Relaxed structures from a DFT study of an O vacancy near the interface of amorphous Al2O3 on amorphous In3GaZn2O8

They can include metastable forms and reference structures, such as a clean host or a free molecule. Learned potentials proposed many of the starting structures, and made any amorphous part.

A periodic cell (Al52Ga10In30O157Zn20, charge +1, net moment 1 μB), relaxed in HSE06:
269
Lattice="11 0 0 0 11 0 0 0 26.1985" pbc="T T T"
O 0.332 10.021 0.194
O 7.526 9.432 0.255
In 8.258 3.489 0.388
In 2.585 3.744 0.644
O 5.529 7.144 0.61
Zn 6.915 0.203 0.791
Zn 3.614 0.331 0.769
O 9.232 5.154 1.011
Ga 5.745 5.265 1.045
In 3.468 7.442 1.09
O 1.315 7.674 1.133
In 9.373 9.062 1.089
O 5.996 3.178 1.152
O 3.873 5.202 1.416
In 0.105 5.971 1.412
Zn 0.074 2.405 1.594
O 9.205 2.243 1.713
O 3.28 9.66 1.737
O 3.321 2.035 1.91
Zn 1.343 9.687 1.931
O 1.048 3.979 2.26
O 5.874 0.122 2.44
O 9.469 7.465 2.415
O 0.886 0.783 2.557
O 8.877 10.482 2.584
Zn 8.473 5.706 2.715
In 5.366 2.122 2.795
O 6.532 5.654 2.764
O 3.945 7.266 3.14
Zn 4.169 5.19 3.413
Ga 10.353 0.082 3.488
Ga 2.37 1.519 3.453
Zn 8.909 2.709 3.54
O 0.599 6.498 3.614
O 0.27 9.43 3.619
In 4.304 9.448 3.553
O 7.185 1.969 3.948
O 9.466 4.497 4.025
Ga 10.23 7.724 4.114
O 4.752 3.518 4.21
O 6.17 8.938 4.203
In 7.297 10.7 4.155
O 3.58 0.364 4.275
In 0.679 4.44 4.311
Zn 2.349 7.107 4.283
O 10.053 1.462 4.612
In 6.472 6.915 4.587
O 2.698 5.277 4.828
O 1.807 2.578 4.851
O 8.576 7.143 5.025
O 2.994 8.707 5.211
Zn 1.228 9.48 5.351
In 6.38 2.9 5.625
O 8.845 10.169 5.617
O 6.894 5.006 5.701
O 10.882 8.104 5.889
Zn 4.39 0.528 6.026
O 6.421 0.517 6.007
In 3.204 3.842 6.13
In 9.001 5.015 6.056
O 0.138 4.858 6.296
O 5.241 6.979 6.295
In 9.171 1.044 6.491
Zn 1.224 1.577 6.476
O 4.598 2.399 6.624
O 8.175 2.971 6.781
O 1.247 10.657 6.828
In 8.926 8.422 6.856
Zn 0.436 6.586 7.047
In 3.946 8.295 7.104
Zn 5.9 5.491 7.327
O 10.664 1.978 7.466
O 4.366 10.328 7.591
O 2.19 2.839 7.694
O 9.401 6.442 7.651
O 1.857 7.783 7.842
O 7.245 8.794 8.03
In 6.501 10.812 8.014
O 4.24 4.735 8.118
Ga 0.981 9.48 8.178
O 8.424 0.599 8.456
In 4.059 2.606 8.699
O 10.246 9.151 8.76
O 6.005 1.779 8.941
In 7.838 2.819 8.875
In 0.423 3.014 9.007
O 6.889 4.869 8.964
O 4.42 8.104 9.242
Zn 8.687 5.661 9.262
O 9.542 3.908 9.72
Zn 2.395 7.575 9.775
O 1.879 9.715 9.785
In 3.991 10.182 9.795
In 6.617 8.257 9.932
O 3.312 1.147 10.011
In 4.934 5.238 10.071
O 6.079 10.285 10.156
In 9.301 0.182 10.277
O 1.821 3.71 10.347
Ga 10.214 8.105 10.313
O 10.92 1.399 10.37
O 8.567 7.246 10.457
Zn 1.549 0.468 10.639
O 0.63 7.003 10.604
O 4.654 3.311 10.754
Zn 6.027 1.7 10.946
O 8.033 1.808 10.917
O 3.294 6.342 11.025
O 6.053 6.608 11.191
Ga 3.02 2.767 11.543
O 9.946 9.539 11.542
In 1.493 5.333 11.627
In 9.363 3.163 11.828
O 3.627 9.548 12.018
Zn 7.871 6.436 12.186
O 2.127 1.317 12.321
In 4.535 7.572 12.278
O 10.846 4.464 12.555
O 7.938 4.564 12.576
O 6.271 8.822 12.592
O 5.278 1.305 12.692
O 2.78 4.123 12.806
Zn 5.236 10.443 12.836
O 10.015 1.589 13.215
Ga 9.897 8.93 13.326
O 8.454 7.746 13.53
Ga 0.82 1.437 13.55
In 2.293 9.348 13.608
O 3.357 7.517 13.92
O 0.485 8.206 13.896
Al 7.318 9.087 13.995
Ga 5.808 2.11 14.219
O 5.609 3.94 14.203
Al 7.488 4.205 14.24
Al 0.038 4.28 14.28
Zn 3.746 4.5 14.322
O 8.896 10.039 14.45
O 7.614 2.417 14.472
O 1.125 10.867 14.481
O 0.911 2.828 14.719
O 6.224 10.278 14.704
O 1.101 5.51 14.906
O 9.42 4.445 14.984
In 9.085 1.12 15.101
Al 0.612 7.148 15.338
O 7.244 5.622 15.352
O 3.029 9.444 15.627
Al 3.622 7.676 15.726
O 3.932 5.791 15.822
O 5.205 1.533 15.908
O 5.512 7.645 15.931
Al 8.898 5.81 15.98
O 9.976 7.192 16.038
O 2.93 3.537 16.248
Al 1.756 10.553 16.176
Al 5.696 5.81 16.27
Al 6.047 10.976 16.284
Al 1.185 2.604 16.473
Al 2.211 5.249 16.512
O 1.959 7.165 16.466
O 10.31 1.967 16.618
O 7.784 0.244 16.776
O 2.11 1.146 16.794
Al 4.46 2.873 16.899
In 9.331 9.109 16.937
O 0.325 9.812 16.962
O 0.512 4.172 17.134
O 5.665 4.162 17.137
Al 9.716 3.45 17.437
O 5.297 9.876 17.419
O 8.812 5.035 17.553
Al 5.838 8.088 17.626
O 7.938 2.79 17.79
O 6.526 6.374 17.908
O 3.994 7.824 18.043
Al 7.171 4.378 18.077
Al 7.835 1.149 18.326
O 2.45 5.3 18.315
O 2.494 10.353 18.308
O 4.212 2.083 18.434
Al 3.962 9.524 18.494
Al 2.615 1.207 18.653
Al 0.822 9.636 18.683
O 1.351 2.45 18.824
Al 2.658 6.941 18.861
Al 1.061 4.324 19.015
O 6.392 0.56 19.145
O 10.038 9.038 19.148
O 10.111 3.409 19.221
O 1.29 8.01 19.161
O 6.678 8.51 19.17
O 9.235 0.862 19.345
O 10.987 5.705 19.415
Al 10.817 1.793 19.607
Al 7.149 6.783 19.63
O 0.501 0.052 19.73
O 7.414 4.736 19.822
Al 9.364 5.003 19.906
O 8.867 6.788 19.937
Al 10.619 7.385 19.87
Al 5.069 1.563 19.968
O 4.465 9.406 20.208
Al 6.34 9.976 20.289
Al 9.537 10.359 20.259
O 3.354 0.906 20.352
O 3.372 6.764 20.485
O 1.817 4.266 20.833
O 5.882 6.403 20.843
O 5.887 2.851 20.959
O 7.971 10.127 20.993
O 0.397 1.871 21.322
Al 6.082 4.654 21.31
Al 4.759 7.766 21.279
O 5.557 0.395 21.389
Al 3.754 10.547 21.5
Al 0.85 0.152 21.593
O 9.76 4.657 21.601
Al 2.883 5.487 21.583
O 0.073 7.444 21.584
O 2.05 9.851 21.59
O 10.313 10.35 21.837
O 6.118 8.798 21.931
Al 1.35 3.092 22.067
O 4.306 4.583 22.185
Al 6.48 1.703 22.303
Al 1.644 8.143 22.375
Al 0.033 5.752 22.487
O 3.561 8.209 22.577
Al 7.521 9.563 22.61
O 8.142 2.286 22.686
O 1.803 6.282 22.731
O 7.13 4.848 22.817
O 2.733 2.417 23.004
Al 8.778 4.097 22.972
O 0.583 4.04 23.292
O 3.954 10.925 23.297
O 7.01 0.067 23.539
O 0.997 0.416 23.475
Al 4.112 3.411 23.508
O 8.872 8.835 23.5
Al 10.331 9.901 23.508
O 5.556 2.397 23.68
O 9.755 5.858 23.75
Al 2.632 0.874 23.906
O 0.68 8.759 23.859
O 4.944 6.397 24.099
Al 6.489 5.724 24.238
Al 4.091 7.872 24.205
Al 8.52 1.486 24.251
Al 5.396 10.779 24.331
Al 9.171 7.322 24.443
O 9.785 0.276 24.584
O 9.315 3.339 24.589
O 5.344 9.07 24.79
Al 0.054 3.801 24.936
O 7.489 7.056 24.871
Al 0.507 0.563 25.348
O 3.982 3.368 25.292
O 2.772 8.021 25.342
O 2.328 0.604 25.574
O 7.44 1.769 25.642
Al 5.673 2.582 25.584
O 6.557 4.567 25.573
Al 0.972 8.366 25.622
O 5.178 0.741 25.812
O 0.412 2.284 25.833
O 10.204 7.748 25.796
Al 6.495 8.186 25.815
O 1.002 4.892 25.952

A periodic cell (Al52Ga10In30O157Zn20), relaxed in HSE06:
269
Lattice="11 0 0 0 11 0 0 0 26.1985" pbc="T T T"
O 0.332 10.027 0.201
O 7.524 9.43 0.258
In 8.273 3.482 0.365
In 2.584 3.748 0.642
O 5.544 7.146 0.625
Zn 6.901 0.195 0.795
Zn 3.602 0.335 0.764
O 9.236 5.147 1.019
Ga 5.752 5.261 1.047
O 5.989 3.174 1.15
In 3.477 7.444 1.087
O 1.321 7.678 1.134
In 9.373 9.065 1.092
O 3.877 5.205 1.415
In 0.103 5.979 1.405
Zn 0.074 2.409 1.591
O 9.204 2.245 1.714
O 3.282 9.665 1.738
O 3.32 2.036 1.909
Zn 1.345 9.687 1.932
O 1.052 3.98 2.258
O 5.872 0.118 2.448
O 9.467 7.465 2.42
O 0.886 0.791 2.56
O 8.877 10.48 2.591
Zn 8.476 5.697 2.72
In 5.367 2.121 2.796
O 6.534 5.65 2.769
O 3.946 7.271 3.136
Zn 4.179 5.194 3.413
Ga 10.357 0.084 3.487
Ga 2.372 1.527 3.455
Zn 8.908 2.705 3.542
O 0.604 6.5 3.607
O 0.273 9.432 3.618
In 4.31 9.452 3.552
O 7.184 1.966 3.951
O 9.469 4.491 4.031
Ga 10.231 7.72 4.118
O 4.76 3.521 4.204
O 6.175 8.937 4.202
In 7.302 10.7 4.169
O 3.58 0.369 4.276
In 0.686 4.445 4.307
Zn 2.353 7.112 4.283
O 10.044 1.454 4.617
In 6.485 6.915 4.593
O 2.708 5.282 4.826
O 1.81 2.587 4.851
O 8.582 7.144 5.032
O 3.001 8.713 5.21
Zn 1.232 9.481 5.351
In 6.377 2.901 5.628
O 8.839 10.165 5.64
O 6.9 5.006 5.704
O 10.891 8.1 5.884
Zn 4.386 0.531 6.032
O 6.415 0.515 6.009
In 9.01 4.999 6.066
In 3.2 3.864 6.153
O 0.153 4.869 6.287
O 5.247 6.98 6.293
In 9.183 1.038 6.512
Zn 1.227 1.589 6.479
O 4.59 2.405 6.619
O 8.168 2.963 6.784
O 1.226 10.667 6.823
In 8.936 8.417 6.883
Zn 0.441 6.59 7.053
In 3.958 8.296 7.11
Zn 5.908 5.496 7.332
O 10.659 2.042 7.434
O 4.365 10.33 7.59
O 2.192 2.839 7.701
O 9.401 6.421 7.651
O 1.879 7.78 7.83
In 6.511 10.811 8.016
O 4.238 4.744 8.11
O 7.247 8.792 8.056
Ga 0.989 9.472 8.167
O 8.439 0.596 8.479
In 4.059 2.606 8.702
O 10.26 9.089 8.707
O 6.008 1.784 8.924
In 7.839 2.823 8.884
In 0.419 3.006 9.024
O 6.887 4.869 8.966
O 4.429 8.112 9.248
Zn 8.682 5.663 9.276
O 9.536 3.908 9.733
Zn 2.4 7.574 9.78
O 1.878 9.704 9.775
In 3.991 10.179 9.803
O 3.311 1.141 10.009
In 6.623 8.284 9.98
In 4.932 5.245 10.078
O 6.078 10.319 10.147
In 9.275 0.205 10.339
O 10.93 1.368 10.327
Ga 10.223 8.098 10.296
O 1.82 3.706 10.351
O 8.569 7.251 10.455
Zn 1.549 0.448 10.649
O 0.631 6.983 10.572
O 4.648 3.311 10.733
Zn 6.014 1.671 10.931
O 8.016 1.831 10.926
O 3.296 6.348 11.034
O 6.052 6.608 11.197
Ga 3.024 2.754 11.547
O 9.968 9.539 11.504
In 1.496 5.33 11.637
In 9.338 3.197 11.859
O 3.617 9.541 12.017
Zn 7.878 6.465 12.204
O 2.112 1.312 12.318
In 4.543 7.571 12.305
O 6.282 8.848 12.534
O 10.84 4.489 12.562
O 7.919 4.595 12.572
O 5.225 1.317 12.662
O 2.79 4.116 12.796
Zn 5.202 10.45 12.855
O 10.013 1.633 13.197
Ga 9.9 8.96 13.321
O 8.455 7.776 13.523
Ga 0.807 1.434 13.557
In 2.292 9.344 13.625
O 3.371 7.52 13.943
O 0.488 8.2 13.857
Al 7.322 9.133 13.961
Ga 5.766 2.136 14.184
O 5.583 3.965 14.172
Al 7.459 4.211 14.23
O 8.829 10.161 14.232
Al 0.036 4.277 14.29
Zn 3.718 4.524 14.331
O 7.58 2.424 14.4
O 1.091 10.854 14.471
O 0.912 2.824 14.722
O 6.158 10.266 14.669
O 1.145 5.492 14.874
O 9.406 4.406 14.977
In 9.041 1.131 15.095
Al 0.628 7.131 15.308
O 7.234 5.603 15.363
O 3.004 9.445 15.639
O 3.926 5.782 15.839
Al 3.625 7.679 15.774
O 5.133 1.55 15.853
O 5.512 7.637 15.922
Al 8.902 5.79 15.965
O 10.022 7.098 15.968
Al 6.007 0.009 16.236
Al 1.688 10.521 16.187
O 2.908 3.528 16.261
Al 5.687 5.817 16.285
Al 1.165 2.598 16.483
Al 2.199 5.243 16.515
O 1.954 7.149 16.465
O 10.286 1.983 16.613
O 7.683 0.412 16.692
O 2.057 1.119 16.8
Al 4.441 2.874 16.896
In 9.129 8.937 16.994
O 0.287 9.757 16.965
O 0.501 4.183 17.13
O 5.652 4.159 17.147
Al 9.7 3.46 17.442
O 5.32 9.893 17.405
O 8.81 5.049 17.559
Al 5.963 8.139 17.575
O 7.935 2.823 17.835
O 6.528 6.371 17.923
O 4.003 7.819 17.998
Al 7.162 4.405 18.083
Al 7.819 1.161 18.296
O 2.446 5.296 18.319
O 2.503 10.331 18.32
O 4.197 2.048 18.418
Al 3.979 9.505 18.465
Al 2.584 1.175 18.648
Al 0.793 9.611 18.665
O 1.35 2.461 18.813
Al 2.671 6.945 18.838
Al 1.055 4.328 19.011
O 6.398 0.563 19.165
O 10.114 3.414 19.226
O 1.306 7.998 19.177
O 6.642 8.504 19.217
O 10.075 9.024 19.242
O 9.229 0.85 19.32
O 10.986 5.703 19.444
Al 10.813 1.79 19.586
Al 7.144 6.788 19.642
O 0.532 0.073 19.705
O 7.404 4.742 19.838
Al 9.36 5.006 19.915
Al 10.628 7.389 19.894
Al 5.053 1.56 19.955
O 8.862 6.785 19.959
O 4.458 9.416 20.204
Al 6.333 9.989 20.294
Al 9.518 10.357 20.256
O 3.339 0.918 20.367
O 3.391 6.76 20.469
O 1.827 4.263 20.834
O 5.89 6.41 20.875
O 5.866 2.859 20.951
O 7.959 10.139 21.009
O 0.392 1.876 21.313
Al 6.085 4.66 21.308
Al 4.761 7.778 21.261
O 5.546 0.403 21.403
Al 3.744 10.549 21.492
Al 0.851 0.157 21.557
O 9.752 4.649 21.616
Al 2.892 5.489 21.57
O 0.074 7.435 21.612
O 2.045 9.851 21.604
O 10.309 10.374 21.828
O 6.104 8.812 21.959
Al 1.353 3.088 22.057
O 4.308 4.586 22.196
Al 6.459 1.724 22.282
Al 1.647 8.135 22.375
Al 0.041 5.744 22.492
O 3.562 8.197 22.573
Al 7.525 9.555 22.615
O 8.127 2.269 22.686
O 1.817 6.274 22.73
O 7.13 4.833 22.826
O 2.73 2.407 23.005
Al 8.77 4.066 22.97
O 0.592 4.032 23.29
O 3.946 10.914 23.301
O 0.979 0.411 23.476
Al 4.104 3.408 23.507
O 8.888 8.839 23.496
Al 10.351 9.914 23.494
O 7.026 0.057 23.568
O 5.551 2.39 23.681
O 9.786 5.862 23.773
Al 2.618 0.861 23.898
O 0.686 8.76 23.865
O 4.95 6.396 24.132
Al 8.461 1.412 24.234
Al 6.498 5.722 24.24
Al 4.094 7.869 24.199
Al 5.391 10.774 24.328
Al 9.188 7.329 24.439
O 9.774 0.265 24.59
O 9.308 3.345 24.587
O 5.342 9.068 24.797
Al 0.046 3.81 24.928
O 7.5 7.059 24.864
Al 0.494 0.571 25.346
O 3.982 3.37 25.293
O 2.777 8.025 25.343
O 2.318 0.609 25.571
O 7.431 1.76 25.648
Al 5.667 2.576 25.587
O 6.568 4.569 25.58
Al 0.975 8.372 25.624
O 5.171 0.736 25.812
O 0.404 2.292 25.832
O 10.207 7.751 25.807
Al 6.499 8.18 25.811
O 1.001 4.894 25.951
